Relaxed crystal structures

GdYAl4 (F-43m), relaxed in r2SCAN:
{"group": "F-43m", "cell": {"a": 7.872}, "sites": [["Gd", "4a", 0, 0, 0], ["Y", "4c", 0.25, 0.25, 0.25], ["Al", "16e", 0.625, 0.625, 0.625]]}

ScZrAl4 (F-43m), relaxed in r2SCAN:
{"group": "F-43m", "cell": {"a": 7.523}, "sites": [["Sc", "4a", 0, 0, 0], ["Zr", "4c", 0.25, 0.25, 0.25], ["Al", "16e", 0.6249, 0.6249, 0.6249]]}

ScHfAl4 (F-43m), relaxed in r2SCAN:
{"group": "F-43m", "cell": {"a": 7.485}, "sites": [["Sc", "4a", 0, 0, 0], ["Hf", "4c", 0.25, 0.25, 0.25], ["Al", "16e", 0.6248, 0.6248, 0.6248]]}

ZrTiAl4 (F-43m), relaxed in r2SCAN:
{"group": "F-43m", "cell": {"a": 7.38}, "sites": [["Ti", "4a", 0, 0, 0], ["Zr", "4c", 0.25, 0.25, 0.25], ["Al", "16e", 0.6251, 0.6251, 0.6251]]}

ScNbAl4 (F-43m), relaxed in r2SCAN:
{"group": "F-43m", "cell": {"a": 7.375}, "sites": [["Sc", "4a", 0, 0, 0], ["Nb", "4c", 0.25, 0.25, 0.25], ["Al", "16e", 0.6246, 0.6246, 0.6246]]}

ZrNbAl4 (F-43m), relaxed in r2SCAN:
{"group": "F-43m", "cell": {"a": 7.363}, "sites": [["Zr", "4a", 0, 0, 0], ["Nb", "4c", 0.25, 0.25, 0.25], ["Al", "16e", 0.6252, 0.6252, 0.6252]]}

ScVAl4 (F-43m), relaxed in r2SCAN:
{"group": "F-43m", "cell": {"a": 7.343}, "sites": [["Sc", "4a", 0, 0, 0], ["V", "4c", 0.25, 0.25, 0.25], ["Al", "16e", 0.6248, 0.6248, 0.6248]]}

ScVAl4 (F-43m), no spin, relaxed in r2SCAN:
{"group": "F-43m", "cell": {"a": 7.299}, "sites": [["Sc", "4a", 0, 0, 0], ["V", "4c", 0.25, 0.25, 0.25], ["Al", "16e", 0.6246, 0.6246, 0.6246]]}

ScTaAl4 (F-43m), relaxed in r2SCAN:
{"group": "F-43m", "cell": {"a": 7.35}, "sites": [["Sc", "4a", 0, 0, 0], ["Ta", "4c", 0.25, 0.25, 0.25], ["Al", "16e", 0.6246, 0.6246, 0.6246]]}

MgMoAl4 (F-43m), relaxed in r2SCAN:
{"group": "F-43m", "cell": {"a": 7.24}, "sites": [["Mg", "4a", 0, 0, 0], ["Mo", "4c", 0.25, 0.25, 0.25], ["Al", "16e", 0.625, 0.625, 0.625]]}
